Relaxed crystal structures

TiO (C2/m), relaxed in PBEsol:
{"group": "C2/m", "cell": {"a": 9.205, "b": 4.123, "c": 5.763, "beta": 107.37}, "sites": [["Ti", "2c", 0, 0, 0.5], ["Ti", "4i", 0.3354, 0, 0.17], ["Ti", "4i", 0.3481, 0, 0.6759], ["O", "2b", 0, 0.5, 0], ["O", "4i", 0.1694, 0, 0.3418], ["O", "4i", 0.1697, 0, 0.8321]]}

AuO (P42/mmc), relaxed in r2SCAN:
{"group": "P4_2/mmc", "cell": {"a": 3.366, "c": 5.332}, "sites": [["Au", "2c", 0, 0.5, 0], ["O", "2e", 0, 0, 0.25]]}

AgO (P6222), relaxed in r2SCAN:
{"group": "P6_222", "cell": {"a": 3.254, "c": 8.48}, "sites": [["Ag", "3c", 0.5, 0, 0], ["O", "3b", 0, 0, 0.5]]}

LaO (Fm-3m), relaxed in PBEsol:
{"group": "Fm-3m", "cell": {"a": 5.094}, "sites": [["La", "4a", 0, 0, 0], ["O", "4b", 0.5, 0.5, 0.5]]}

AgO (C2/c), relaxed in PBEsol:
{"group": "C2/c", "cell": {"a": 13.222, "b": 3.475, "c": 5.58, "beta": 113.68}, "sites": [["Ag", "4a", 0, 0, 0], ["Ag", "4c", 0.25, 0.25, 0], ["O", "8f", 0.1625, 0.1233, 0.6174]]}

AgO (P2/c), relaxed in r2SCAN:
{"group": "P2/c", "cell": {"a": 9.05, "b": 3.559, "c": 5.656, "beta": 105.86}, "sites": [["Ag", "2a", 0, 0, 0], ["Ag", "4g", 0.3524, 0.2479, 0.9042], ["O", "4g", 0.2279, 0.8897, 0.0563], ["O", "2f", 0.5, 0.4271, 0.25]]}
